Relaxed point defects in Hg2CdZnTe4 (I-42m)

Each is one defect in a periodic cell, named by the atoms that it adds and removes. Nearby atoms may have rearranged, and its site needn't be the most stable one. Unless it was free, the lattice is the bulk crystal's, which may come from another functional.

Cd in place of one Te atom (Cd7Hg12Te23Zn6, charge +2), relaxed in r2SCAN+rVV10:
48
Lattice="3.2097 -9.6292 -6.3834 3.2097 9.6292 -6.3834 9.6292 -3.2097 6.3834" pbc="T T T"
Hg 6.446 -3.299 -9.588
Cd 7.582 1.139 -8.29
Te 4.841 -1.595 -7.976
Te 7.946 -4.942 -7.916
Te 11.243 -1.534 -7.876
Te 4.915 4.832 -7.906
Zn 6.389 -6.465 -6.441
Cd 9.591 -3.281 -6.379
Zn 6.123 -0.267 -6.189
Te 7.949 -7.892 -4.866
Te 4.968 -4.9 -4.857
Te 11.329 -4.902 -4.887
Te 14.311 -1.574 -4.914
Te 7.976 -1.49 -4.897
Te 11.295 1.47 -4.862
Te 4.896 1.561 -4.884
Te 7.88 4.869 -4.871
Te 4.851 7.911 -4.905
Hg 6.592 -9.773 -3.39
Hg 3.097 -6.308 -3.384
Hg 9.706 -6.44 -3.193
Hg 12.75 -3.19 -3.184
Hg 6.38 -3.106 -3.18
Hg 3.159 0.018 -3.227
Hg 9.586 6.431 -3.189
Hg 9.581 0.027 -3.126
Hg 6.453 3.141 -3.142
Te 8.126 -4.699 -1.626
Te 1.651 1.685 -1.562
Te 11.149 4.723 -1.584
Te 11.173 -8.126 -1.54
Te 11.137 -1.672 -1.517
Te 4.703 -1.632 -1.529
Te 8.099 1.676 -1.465
Zn 9.613 -9.598 -0.068
Zn 3.219 -3.217 -0.062
Cd 12.813 -6.476 0.038
Zn 9.611 -3.209 -0.023
Cd 6.413 -0.016 0.027
Cd 12.792 0.004 -0.007
Zn 9.66 3.234 -0.029
Cd 6.716 -6.12 0.27
Te 11.141 -4.748 1.495
Te 8.08 -1.717 1.521
Te 11.142 1.693 1.5
Hg 9.621 -0.009 3.13
Hg 9.664 -6.445 3.194
Cd 9.612 -3.215 6.311

Cd in place of one Te atom (Cd7Hg12Te23Zn6, charge -2), relaxed in r2SCAN+rVV10:
48
Lattice="3.2097 -9.6292 -6.3834 3.2097 9.6292 -6.3834 9.6292 -3.2097 6.3834" pbc="T T T"
Cd 6.39 0.037 -12.655
Hg 6.42 -3.092 -9.768
Cd 7.416 0.5 -8.716
Hg 7.388 3.394 -8.339
Te 7.864 -4.888 -8.032
Te 4.629 -1.77 -7.946
Te 11.283 -1.636 -7.884
Te 4.845 4.969 -7.884
Zn 6.392 -6.412 -6.473
Zn 6.191 -0.193 -6.515
Cd 9.559 -3.288 -6.439
Zn 12.832 -0.261 -6.272
Zn 6.282 6.487 -6.297
Te 7.857 -8.058 -5.024
Te 7.861 -1.523 -4.97
Te 4.875 1.486 -4.969
Te 11.249 1.53 -4.957
Te 4.76 -5.117 -4.864
Te 11.316 -4.907 -4.909
Te 7.956 4.864 -4.926
Te 5.036 8.209 -4.666
Te 14.601 -1.339 -4.634
Hg 9.516 -6.474 -3.409
Hg 6.287 -3.294 -3.398
Hg 12.954 -3.161 -3.359
Hg 9.601 0.001 -3.277
Hg 6.399 3.218 -3.265
Hg 3.185 -0.04 -3.248
Hg 12.753 3.15 -3.213
Hg 9.578 6.382 -3.199
Hg 6.984 -8.487 -2.107
Te 8.195 -4.616 -1.688
Te 10.923 -8.211 -1.561
Te 4.689 -1.757 -1.574
Te 11.186 -1.672 -1.627
Te 1.629 1.653 -1.593
Te 8.089 1.676 -1.588
Te 11.186 4.773 -1.497
Cd 6.446 -6.372 -0.311
Zn 9.679 -3.169 -0.068
Cd 6.401 -0.044 -0.11
Cd 12.812 0.035 -0.069
Zn 9.627 3.216 -0.066
Cd 12.674 -6.68 0.022
Te 11.109 -4.783 1.468
Te 8.078 -1.72 1.458
Te 11.094 1.66 1.493
Hg 9.523 0.011 3.197

Cd in place of one Te atom (Cd7Hg12Te23Zn6, charge -4), loosely relaxed in r2SCAN+rVV10:
48
Lattice="3.2097 -9.6292 -6.3834 3.2097 9.6292 -6.3834 9.6292 -3.2097 6.3834" pbc="T T T"
Cd 6.442 -0.13 -12.508
Hg 6.497 -3.068 -9.66
Hg 8.625 0.293 -8.824
Te 8.145 -4.91 -8.143
Te 4.764 -1.571 -7.989
Te 4.962 4.661 -7.99
Te 11.293 -1.307 -7.772
Cd 6.953 2.222 -7.374
Zn 6.685 -6.442 -6.559
Cd 9.635 -3.163 -6.463
Zn 6.19 0.031 -6.42
Zn 6.43 6.078 -6.365
Cd 3.245 3.184 -6.325
Zn 13.02 -0.196 -6.163
Te 5.334 -4.457 -5.43
Te 8.3 4.495 -5.206
Te 7.958 -1.387 -4.961
Te 7.797 -8.098 -4.859
Te 11.336 -4.828 -4.891
Te 11.498 1.593 -4.868
Te 5.181 7.867 -4.857
Te 14.748 -1.362 -4.609
Te 4.637 1.356 -4.647
Hg 6.546 3.128 -3.526
Hg 9.531 -6.438 -3.44
Hg 4.638 -6.186 -3.251
Hg 12.953 -3.017 -3.298
Hg 9.738 0.095 -3.314
Hg 6.59 -3.127 -3.189
Hg 8.904 6.412 -3.236
Hg 2.963 -0.108 -2.894
Hg 12.699 3.149 -2.814
Te 11.025 -8.163 -1.587
Te 8.172 -4.783 -1.543
Te 4.735 -1.822 -1.46
Te 11.157 -1.66 -1.531
Te 8.123 1.673 -1.548
Te 11.059 4.942 -1.463
Te 1.55 1.747 -1.366
Cd 6.559 -7.141 -0.698
Cd 12.624 -6.435 -0.095
Zn 9.641 -3.208 0.021
Cd 6.44 -0.012 0.021
Zn 9.659 3.237 -0.043
Te 11.149 1.699 1.531
Te 11.06 -4.818 1.609
Te 8.018 -1.804 1.558
Hg 9.554 -0.037 3.129

Cd in place of one Te atom (Cd7Hg12Te23Zn6, charge +1, atomic moments summing to 0.6 μB), loosely relaxed in r2SCAN+rVV10:
48
Lattice="3.2097 -9.6292 -6.3834 3.2097 9.6292 -6.3834 9.6292 -3.2097 6.3834" pbc="T T T"
Hg 6.48 -3.185 -9.695
Te 7.928 -4.874 -7.955
Te 11.197 -1.471 -8.047
Te 4.911 -1.586 -7.921
Cd 7.612 1.46 -7.888
Te 4.934 4.795 -7.895
Cd 9.622 -3.193 -6.462
Zn 12.819 -0.121 -6.49
Zn 6.457 -6.437 -6.445
Cd 3.217 -3.274 -6.392
Cd 3.257 9.516 -6.407
Zn 6.198 -0.046 -6.225
Te 8.033 -7.947 -4.997
Te 4.971 -4.92 -4.869
Te 11.309 -4.848 -4.917
Te 14.321 -1.67 -4.909
Te 7.922 -1.515 -4.926
Te 11.32 1.388 -4.891
Te 7.904 4.771 -4.901
Te 5.021 7.967 -4.864
Te 4.767 1.522 -4.766
Hg 3.043 -6.317 -3.47
Hg 9.694 -6.479 -3.29
Hg 6.294 -9.189 -3.153
Hg 6.408 -3.147 -3.185
Hg 9.551 -0.036 -3.185
Hg 12.85 3.117 -3.193
Hg 9.54 6.399 -3.194
Hg 12.789 -3.281 -3.113
Hg 3.056 -0.021 -3.13
Hg 6.395 3.126 -3.126
Te 8.154 -4.743 -1.635
Te 11.162 4.706 -1.593
Te 11.138 -8.136 -1.535
Te 4.717 -1.68 -1.547
Te 11.123 -1.697 -1.523
Te 1.614 1.709 -1.495
Te 8.135 1.674 -1.501
Zn 3.255 -3.242 -0.031
Zn 9.625 -3.249 0
Cd 6.477 -0.081 -0.041
Cd 12.787 -0.025 0.007
Zn 9.651 3.253 -0.01
Cd 6.702 -6.254 0.177
Te 11.145 -4.809 1.506
Te 8.093 -1.757 1.526
Te 11.138 1.699 1.501
Hg 9.604 -0.005 3.138

Cd in place of one Te atom (Cd7Hg12Te23Zn6, charge -1, atomic moments summing to 0.7 μB), relaxed in r2SCAN+rVV10:
48
Lattice="3.2097 -9.6292 -6.3834 3.2097 9.6292 -6.3834 9.6292 -3.2097 6.3834" pbc="T T T"
Cd 6.38 0.028 -12.681
Hg 6.418 -3.164 -9.758
Cd 7.254 0.331 -8.83
Hg 7.344 3.205 -8.503
Te 7.878 -4.906 -8.005
Te 11.252 -1.554 -7.986
Te 4.633 -1.789 -7.949
Te 4.951 4.913 -7.927
Cd 9.58 -3.236 -6.488
Zn 6.157 -0.215 -6.48
Zn 6.406 -6.408 -6.395
Zn 12.81 -0.231 -6.321
Zn 6.318 6.484 -6.323
Te 7.892 -1.495 -4.984
Te 4.873 1.49 -4.966
Te 11.267 1.534 -4.951
Te 7.848 -8.034 -4.906
Te 11.316 -4.875 -4.944
Te 7.943 4.845 -4.943
Te 4.787 -5.068 -4.799
Te 14.566 -1.346 -4.69
Te 5.008 8.166 -4.694
Hg 9.555 -6.408 -3.372
Hg 6.341 -3.234 -3.358
Hg 12.949 -3.168 -3.364
Hg 9.613 0.018 -3.26
Hg 3.179 -0.007 -3.213
Hg 6.396 3.188 -3.245
Hg 12.798 3.156 -3.231
Hg 6.848 -8.454 -2.083
Te 10.954 -8.185 -1.565
Te 8.183 -4.606 -1.642
Te 4.702 -1.719 -1.555
Te 11.199 -1.671 -1.635
Te 8.063 1.653 -1.562
Te 1.648 1.679 -1.547
Te 11.181 4.745 -1.513
Cd 6.421 -6.362 -0.261
Zn 9.687 -3.144 -0.062
Cd 12.845 0.032 -0.099
Zn 9.606 3.198 -0.069
Cd 6.374 -0.029 -0.031
Cd 12.657 -6.672 0.067
Te 11.123 -4.752 1.485
Te 8.104 -1.695 1.477
Te 11.107 1.646 1.456
Hg 6.41 -3.251 3.143
Hg 9.568 0.023 3.214

Cd in place of one Te atom (Cd7Hg12Te23Zn6, charge -3, atomic moments summing to 0.5 μB), relaxed in r2SCAN+rVV10:
48
Lattice="3.2097 -9.6292 -6.3834 3.2097 9.6292 -6.3834 9.6292 -3.2097 6.3834" pbc="T T T"
Cd 6.399 -0.038 -12.509
Hg 6.484 -3.094 -9.7
Hg 9.808 0.74 -8.578
Te 8.014 -4.941 -8.103
Te 4.702 -1.648 -7.978
Te 11.361 -1.697 -7.937
Cd 7.151 1.571 -7.858
Te 5.034 4.78 -7.828
Zn 6.493 -6.41 -6.527
Cd 9.575 -3.251 -6.452
Zn 6.191 -0.154 -6.371
Cd 3.227 3.207 -6.379
Zn 12.79 -0.252 -6.283
Zn 6.237 6.437 -6.2
Te 5.158 -4.456 -5.351
Te 8.038 4.73 -5.081
Te 7.821 -8.001 -4.924
Te 11.347 -4.841 -4.887
Te 7.95 -1.484 -4.909
Te 11.308 1.549 -4.949
Te 4.73 1.383 -4.768
Te 14.581 -1.289 -4.695
Te 5.111 8.188 -4.58
Hg 9.57 -6.423 -3.406
Hg 6.493 3.136 -3.381
Hg 12.991 -3.07 -3.295
Hg 9.691 0.036 -3.254
Hg 4.403 -6.129 -3.221
Hg 9.607 6.171 -3.225
Hg 6.483 -3.129 -3.146
Hg 3.051 -0.062 -3.057
Hg 12.86 2.927 -3.052
Te 10.916 -8.223 -1.597
Te 8.164 -4.748 -1.561
Te 4.66 -1.759 -1.456
Te 11.169 -1.686 -1.548
Te 8.116 1.665 -1.539
Te 1.556 1.685 -1.439
Te 11.273 4.695 -1.44
Cd 6.328 -6.664 -0.469
Cd 12.503 -6.45 -0.151
Zn 9.633 -3.195 0.002
Cd 6.369 0.01 -0.025
Zn 9.636 3.219 -0.012
Te 8.046 -1.722 1.503
Te 11.143 1.675 1.534
Te 11.025 -4.801 1.586
Hg 9.565 -0.002 3.189

Zn in place of one Te atom (Cd6Hg12Te23Zn7, charge -2), loosely relaxed in r2SCAN+rVV10:
48
Lattice="3.2097 -9.6292 -6.3834 3.2097 9.6292 -6.3834 9.6292 -3.2097 6.3834" pbc="T T T"
Hg 6.536 -3.046 -9.731
Hg 6.755 2.127 -9.527
Te 11.04 -1.32 -8.196
Te 7.951 -4.848 -8.011
Te 5.121 4.656 -8.001
Te 4.925 -1.501 -7.909
Zn 7.753 1.542 -7.215
Zn 12.694 -0.097 -6.574
Cd 9.644 -3.108 -6.535
Zn 6.425 -6.295 -6.417
Cd 3.267 -3.248 -6.422
Cd 3.245 3.298 -6.421
Zn 6.258 6.369 -6.368
Zn 6.301 0.008 -6.175
Te 14.29 -1.566 -5.102
Te 7.967 -7.914 -4.996
Te 11.344 -4.798 -4.983
Te 7.994 4.789 -5.001
Te 4.751 -5.036 -4.841
Te 7.886 -1.64 -4.827
Te 11.406 1.411 -4.798
Te 5.103 8.125 -4.805
Te 4.694 1.501 -4.736
Hg 9.681 -6.358 -3.354
Hg 6.428 3.186 -3.274
Hg 6.318 -3.384 -3.235
Hg 12.92 -3.153 -3.242
Hg 9.578 -0.071 -3.222
Hg 9.436 6.458 -3.182
Hg 12.996 3.039 -3.082
Hg 3.066 -0.042 -3.044
Hg 6.516 -7.988 -2.541
Te 11.143 4.692 -1.667
Te 11.094 -8.066 -1.569
Te 8.204 -4.696 -1.534
Te 4.7 -1.778 -1.518
Te 11.2 -1.67 -1.515
Te 1.597 1.725 -1.454
Te 8.08 1.652 -1.536
Zn 9.641 3.224 -0.068
Cd 6.63 -6.553 -0.036
Zn 9.698 -3.195 0.028
Cd 6.416 -0.102 -0.046
Cd 12.825 6.24 0.001
Te 11.163 -4.808 1.529
Te 8.099 -1.724 1.541
Te 11.158 1.74 1.507
Hg 9.615 0.035 3.175

Zn in place of one Te atom (Cd6Hg12Te23Zn7, charge -4), relaxed in r2SCAN+rVV10:
48
Lattice="3.2097 -9.6292 -6.3834 3.2097 9.6292 -6.3834 9.6292 -3.2097 6.3834" pbc="T T T"
Hg 6.458 -3.096 -9.668
Hg 9.286 0.623 -9.263
Te 7.997 -4.891 -8.046
Te 4.782 -1.585 -7.938
Te 11.221 -1.452 -7.931
Te 4.962 4.79 -7.939
Zn 7.618 1.412 -7.528
Zn 6.501 -6.374 -6.467
Cd 9.627 -3.189 -6.445
Zn 6.334 -0.084 -6.364
Cd 3.243 3.227 -6.408
Cd 15.963 -3.239 -6.251
Zn 12.797 -0.179 -6.299
Zn 6.268 6.338 -6.31
Te 4.975 -4.742 -5.079
Te 7.985 -7.971 -4.995
Te 11.325 1.586 -4.958
Te 8.068 4.831 -5.024
Te 11.355 -4.85 -4.896
Te 7.898 -1.604 -4.828
Te 14.525 -1.348 -4.753
Te 4.78 1.439 -4.803
Te 4.996 8.044 -4.823
Hg 6.483 3.224 -3.391
Hg 9.613 -6.414 -3.321
Hg 12.953 -3.081 -3.275
Hg 9.696 0.008 -3.348
Hg 6.433 -3.287 -3.121
Hg 3.12 -0.014 -3.095
Hg 12.795 3.034 -3.07
Hg 9.396 6.399 -3.136
Hg 4.039 -6.533 -2.963
Te 11.018 -8.186 -1.561
Te 8.143 1.677 -1.612
Te 8.174 -4.795 -1.489
Te 4.688 -1.758 -1.482
Te 11.158 -1.671 -1.542
Te 1.597 1.703 -1.45
Te 11.148 4.776 -1.526
Cd 6.279 -6.69 -0.438
Cd 12.677 -6.447 -0.102
Cd 6.461 -0.023 -0.095
Zn 9.656 -3.215 0.015
Zn 9.639 3.222 -0.049
Te 8.055 -1.743 1.521
Te 11.138 1.683 1.51
Te 11.098 -4.791 1.575
Hg 9.582 -0.013 3.166

Zn in place of one Te atom (Cd6Hg12Te23Zn7, charge +1, atomic moments summing to 0.6 μB), relaxed in r2SCAN+rVV10:
48
Lattice="3.2097 -9.6292 -6.3834 3.2097 9.6292 -6.3834 9.6292 -3.2097 6.3834" pbc="T T T"
Hg 6.488 -3.184 -9.704
Zn 7.438 1.223 -8.061
Te 11.232 -1.44 -8.008
Te 7.933 -4.859 -7.934
Te 4.886 -1.616 -7.917
Te 4.942 4.827 -7.883
Cd 9.635 -3.166 -6.455
Zn 6.498 -6.454 -6.426
Zn 12.857 -0.09 -6.44
Cd 3.279 9.518 -6.401
Cd 3.223 -3.306 -6.348
Zn 6.161 0.01 -6.301
Te 7.908 -1.453 -4.973
Te 7.989 -7.98 -4.908
Te 11.3 -4.857 -4.919
Te 14.361 -1.663 -4.881
Te 11.339 1.414 -4.867
Te 7.917 4.813 -4.881
Te 4.972 -4.967 -4.836
Te 4.784 1.563 -4.785
Te 5.037 7.984 -4.833
Hg 9.688 -6.473 -3.27
Hg 3.104 -6.398 -3.336
Hg 6.414 -3.125 -3.246
Hg 9.54 -0.029 -3.187
Hg 12.869 3.147 -3.194
Hg 9.566 6.438 -3.195
Hg 12.8 -3.295 -3.132
Hg 3.099 -0.009 -3.138
Hg 6.402 3.16 -3.116
Hg 6.239 -9.18 -3.035
Te 8.186 -4.68 -1.643
Te 11.167 4.724 -1.582
Te 11.15 -8.129 -1.522
Te 4.741 -1.673 -1.548
Te 11.158 -1.67 -1.544
Te 1.645 1.71 -1.498
Te 8.116 1.674 -1.49
Zn 3.262 -3.212 -0.028
Zn 9.686 -3.214 -0.01
Cd 6.464 -0.066 0
Cd 12.782 0.016 0.01
Zn 9.645 3.256 -0.022
Cd 6.797 -6.141 0.248
Te 11.172 -4.79 1.509
Te 8.129 -1.742 1.522
Te 11.127 1.715 1.512
Hg 9.617 0 3.164

Zn in place of one Te atom (Cd6Hg12Te23Zn7, charge -1, atomic moments summing to 0.6 μB), relaxed in r2SCAN+rVV10:
48
Lattice="3.2097 -9.6292 -6.3834 3.2097 9.6292 -6.3834 9.6292 -3.2097 6.3834" pbc="T T T"
Hg 6.538 -3.113 -9.758
Hg 6.568 2.933 -9.512
Te 11.15 -1.449 -8.131
Te 7.942 -4.892 -7.993
Te 4.886 -1.615 -7.932
Te 4.945 4.855 -7.927
Zn 7.535 1.472 -7.666
Cd 9.633 -3.172 -6.504
Zn 12.752 -0.176 -6.489
Zn 6.451 -6.398 -6.421
Zn 6.29 -0.06 -6.318
Zn 6.305 6.443 -6.322
Cd 3.282 9.474 -6.315
Te 11.344 -4.837 -4.956
Te 14.375 -1.573 -4.956
Te 7.962 4.731 -5.031
Te 7.937 -7.983 -4.931
Te 4.878 -4.946 -4.883
Te 7.919 -1.567 -4.891
Te 11.352 1.426 -4.86
Te 4.782 1.481 -4.823
Te 5.144 8.141 -4.689
Hg 9.664 -6.39 -3.349
Hg 6.399 -3.267 -3.219
Hg 12.91 -3.214 -3.217
Hg 9.592 -0.044 -3.206
Hg 12.844 3.15 -3.174
Hg 6.416 3.156 -3.242
Hg 9.511 6.359 -3.248
Hg 3.129 -0.024 -3.097
Hg 6.735 -8.281 -2.323
Te 8.211 -4.685 -1.563
Te 11.145 4.731 -1.562
Te 11.058 -8.117 -1.544
Te 4.714 -1.751 -1.52
Te 11.194 -1.688 -1.546
Te 8.087 1.646 -1.524
Te 1.623 1.691 -1.48
Cd 6.582 -6.513 -0.123
Cd 12.808 -6.487 -0.033
Zn 9.694 -3.185 0.016
Cd 6.419 -0.086 -0.021
Cd 12.837 0.037 -0.023
Zn 9.641 3.191 -0.037
Te 11.161 -4.779 1.525
Te 8.105 -1.729 1.534
Te 11.143 1.692 1.529
Hg 9.59 0.016 3.21

Zn in place of one Te atom (Cd6Hg12Te23Zn7, charge -3, atomic moments summing to 0.6 μB), relaxed in r2SCAN+rVV10:
48
Lattice="3.2097 -9.6292 -6.3834 3.2097 9.6292 -6.3834 9.6292 -3.2097 6.3834" pbc="T T T"
Hg 6.416 -3.066 -9.658
Te 4.958 4.685 -8.093
Te 7.948 -4.828 -8.002
Te 11.17 -1.348 -7.985
Te 4.839 -1.496 -7.916
Zn 7.931 1.145 -7.522
Zn 6.471 -6.374 -6.476
Cd 9.645 -3.14 -6.46
Cd 9.443 3.091 -6.487
Zn 6.242 6.271 -6.473
Cd 15.912 -3.182 -6.313
Zn 12.863 -0.214 -6.337
Zn 6.366 -0.006 -6.264
Te 7.997 -7.96 -5.032
Te 4.848 -4.906 -5.027
Te 11.296 1.489 -4.957
Te 4.904 7.938 -5.004
Te 11.322 -4.827 -4.885
Te 7.93 4.913 -4.892
Te 7.879 -1.64 -4.801
Te 4.767 1.495 -4.806
Te 14.599 -1.301 -4.709
Hg 5.877 -9.047 -3.283
Hg 9.609 -6.442 -3.293
Hg 12.974 -3.067 -3.337
Hg 9.653 -0.05 -3.286
Hg 6.404 3.212 -3.263
Hg 6.417 -3.407 -3.194
Hg 3.133 -0.063 -3.127
Hg 12.777 3.061 -3.135
Hg 9.448 6.495 -3.099
Hg 4.503 -6.208 -2.396
Te 11.069 -8.166 -1.556
Te 8.115 1.661 -1.594
Te 11.104 4.765 -1.557
Te 8.147 -4.833 -1.462
Te 4.702 -1.809 -1.541
Te 11.166 -1.705 -1.544
Te 1.62 1.681 -1.506
Cd 12.758 -6.414 -0.117
Cd 6.435 -0.08 -0.112
Cd 12.845 0.044 -0.056
Zn 9.649 -3.228 -0.007
Zn 9.584 3.235 -0.038
Te 11.103 -4.801 1.538
Te 8.067 -1.742 1.51
Te 11.127 1.709 1.489
Hg 9.603 -0.004 3.151

One interstitial Zn atom (Cd16Hg32Te64Zn17, charge +2), relaxed in r2SCAN+rVV10:
129
Lattice="0 -12.8389 -12.7669 -12.8389 0 -12.7669 12.8389 0 -12.7669" pbc="T T T"
Hg 3.197 -12.83 -35.088
Hg 0 -9.635 -35.086
Te 1.523 -11.304 -33.419
Zn -0.02 -12.836 -31.917
Cd 3.199 -9.607 -31.886
Te -1.574 -11.33 -30.398
Te 4.888 -11.315 -30.4
Te 1.538 -7.872 -30.396
Hg 0.195 -9.788 -28.91
Hg 3.198 -12.83 -28.712
Hg -6.46 -9.668 -28.707
Hg 6.409 -9.634 -28.73
Te -1.678 -8.067 -27.071
Te 1.695 -4.71 -27.064
Te 1.674 -11.163 -27.011
Te -4.744 -11.145 -27.049
Te 8.094 -11.137 -27.048
Te 4.752 -8.103 -27.047
Cd 6.445 -12.817 -25.506
Cd 12.807 -12.816 -25.522
Zn -3.212 -9.651 -25.536
Zn 3.231 -9.615 -25.537
Zn -3.216 -6.418 -25.519
Cd 0.108 -6.414 -25.51
Cd 6.43 -6.419 -25.512
Te -8.118 -11.163 -24.041
Te 4.73 -11.155 -24.014
Te -1.694 -11.138 -24.005
Te 11.148 -11.131 -24.011
Te -4.746 -8.082 -23.989
Te 1.707 -8.128 -23.992
Te 8.105 -8.108 -24.009
Te -1.681 -4.751 -23.989
Te 4.746 -4.724 -24.013
Te 1.691 -1.668 -24.045
Hg 9.604 -12.797 -22.37
Hg 3.259 -6.427 -22.361
Hg 3.204 -12.834 -22.34
Hg 0.024 -9.665 -22.332
Hg 6.419 -9.63 -22.343
Hg 6.405 -3.194 -22.316
Hg -6.675 -9.821 -22.094
Hg -3.217 -6.414 -22.141
Hg 0.233 -3.006 -22.105
Te -4.847 -11.324 -20.654
Te 1.537 -11.318 -20.656
Te 7.941 -11.308 -20.67
Te 4.893 -7.957 -20.669
Te 11.301 -7.943 -20.68
Te 1.558 -4.948 -20.652
Te 7.948 -4.887 -20.681
Te -1.588 -1.504 -20.658
Te 4.881 -1.52 -20.658
Te -1.493 -7.987 -20.648
Te -7.993 -7.873 -20.647
Te -4.94 -4.841 -20.648
Zn -0.008 -12.836 -19.153
Zn 6.423 -12.836 -19.153
Cd 9.624 -9.614 -19.161
Zn 6.434 -6.42 -19.189
Zn -6.415 -12.835 -19.149
Cd -3.208 -9.614 -19.093
Cd 3.207 -9.623 -19.129
Zn -6.41 -6.409 -19.116
Zn -0.019 -6.419 -19.12
Cd -9.632 -3.207 -19.126
Cd -3.22 -3.218 -19.096
Cd 3.21 -3.218 -19.124
Te -1.519 -11.319 -17.62
Te 4.887 -11.326 -17.637
Te 1.511 -7.952 -17.625
Te 7.895 -7.983 -17.645
Te -4.899 -7.934 -17.614
Te 4.872 -4.957 -17.637
Te -7.937 -4.878 -17.619
Te -1.529 -4.897 -17.615
Te 11.356 -4.85 -17.648
Te -4.906 -1.514 -17.619
Te 1.52 -1.516 -17.634
Te 7.982 -1.502 -17.633
Hg 9.62 -6.409 -16.151
Hg 6.204 -3.035 -16.147
Hg -0.002 -3.194 -15.963
Hg -3.2 -12.797 -15.916
Hg 3.203 -12.831 -15.947
Hg -0.009 -9.631 -15.934
Hg -9.577 -6.393 -15.914
Hg -3.217 -6.411 -15.929
Hg 3.146 -6.427 -15.923
Hg -6.423 -3.192 -15.929
Hg -3.236 -0.028 -15.911
Te 1.677 -11.16 -14.277
Te -1.684 -8.096 -14.285
Te 4.711 -8.113 -14.3
Te 8.088 -4.759 -14.302
Te -4.746 -4.732 -14.282
Te 1.656 -4.727 -14.281
Te -8.106 -1.661 -14.276
Te -1.685 -1.692 -14.282
Te 11.151 -1.68 -14.284
Te 4.728 -1.663 -14.247
Zn -3.211 -9.612 -12.771
Zn 3.182 -9.612 -12.765
Zn -9.606 -3.216 -12.768
Zn -3.213 -3.22 -12.77
Zn 3.178 -3.216 -12.77
Zn 9.628 -3.18 -12.769
Cd -0.018 -6.416 -12.747
Cd 6.304 -6.418 -12.744
Cd -6.392 -0.013 -12.749
Cd -0.037 -0.015 -12.734
Te 1.666 -8.108 -11.244
Te -1.69 -4.728 -11.242
Te 4.705 -4.703 -11.227
Te -4.734 -1.704 -11.243
Te 1.681 -1.678 -11.245
Te 8.103 -1.694 -11.243
Hg -3.215 -6.415 -9.583
Hg 3.144 -6.393 -9.595
Hg -0.013 -3.198 -9.575
Hg 6.382 -3.159 -9.568
Hg -3.204 -0.028 -9.598
Te 1.516 -4.868 -7.898
Te -1.532 -1.518 -7.904
Te 4.874 -1.511 -7.888
Zn -0.02 -6.415 -6.422
Cd -3.213 -3.215 -6.396
Te 1.527 -1.507 -4.868
Hg 0.022 -3.159 -3.174
